Relaxed crystal structures

CoSb3 (Im-3), relaxed in PBE:
{"group": "Im-3", "cell": {"a": 9.116}, "sites": [["Co", "8c", 0.25, 0.25, 0.25], ["Sb", "24g", 0, 0.1593, 0.3336]]}

SnF3 (Pm-3m), relaxed in PBE:
{"group": "Pm-3m", "cell": {"a": 4.324}, "sites": [["Sn", "1a", 0, 0, 0], ["F", "3d", 0.5, 0, 0]]}

InF3 (Im-3), no spin, relaxed in PBE:
{"group": "Im-3", "cell": {"a": 8.164}, "sites": [["In", "8c", 0.25, 0.25, 0.25], ["F", "24g", 0, 0.2036, 0.2896]]}

CdF3 (Im-3), relaxed in PBE:
{"group": "Im-3", "cell": {"a": 8.423}, "sites": [["Cd", "8c", 0.25, 0.25, 0.25], ["F", "24g", 0, 0.2311, 0.2678]]}

HgF3 (Pm-3m), relaxed in PBE:
{"group": "Pm-3m", "cell": {"a": 4.312}, "sites": [["Hg", "1a", 0, 0, 0], ["F", "3d", 0.5, 0, 0]]}

TlF3 (Im-3), no spin, relaxed in PBE:
{"group": "Im-3", "cell": {"a": 8.401}, "sites": [["Tl", "8c", 0.25, 0.25, 0.25], ["F", "24g", 0, 0.1916, 0.2989]]}

RuAs3 (Im-3), relaxed in PBE:
{"group": "Im-3", "cell": {"a": 8.573}, "sites": [["Ru", "8c", 0.25, 0.25, 0.25], ["As", "24g", 0, 0.1471, 0.3483]]}

Zr3O (Im-3), relaxed in PBE:
{"group": "Im-3", "cell": {"a": 8.434}, "sites": [["O", "8c", 0.25, 0.25, 0.25], ["Zr", "24g", 0, 0.1766, 0.3118]]}

KF3 (Im-3), relaxed in PBE:
{"group": "Im-3", "cell": {"a": 8.897}, "sites": [["K", "8c", 0.25, 0.25, 0.25], ["F", "24g", 0, 0.1066, 0.344]]}

KF3 (Im-3), no spin, relaxed in PBE:
{"group": "Im-3", "cell": {"a": 8.949}, "sites": [["K", "8c", 0.25, 0.25, 0.25], ["F", "24g", 0, 0.0981, 0.3255]]}

NbF3 (Pm-3m), relaxed in PBE:
{"group": "Pm-3m", "cell": {"a": 4.158}, "sites": [["Nb", "1a", 0, 0, 0], ["F", "3d", 0.5, 0, 0]]}

CrS3 (Im-3), relaxed in PBE:
{"group": "Im-3", "cell": {"a": 8.011}, "sites": [["Cr", "8c", 0.25, 0.25, 0.25], ["S", "24g", 0, 0.1454, 0.3265]]}

MoS3 (Im-3), relaxed in PBE:
{"group": "Im-3", "cell": {"a": 8.409}, "sites": [["Mo", "8c", 0.25, 0.25, 0.25], ["S", "24g", 0, 0.1452, 0.3277]]}
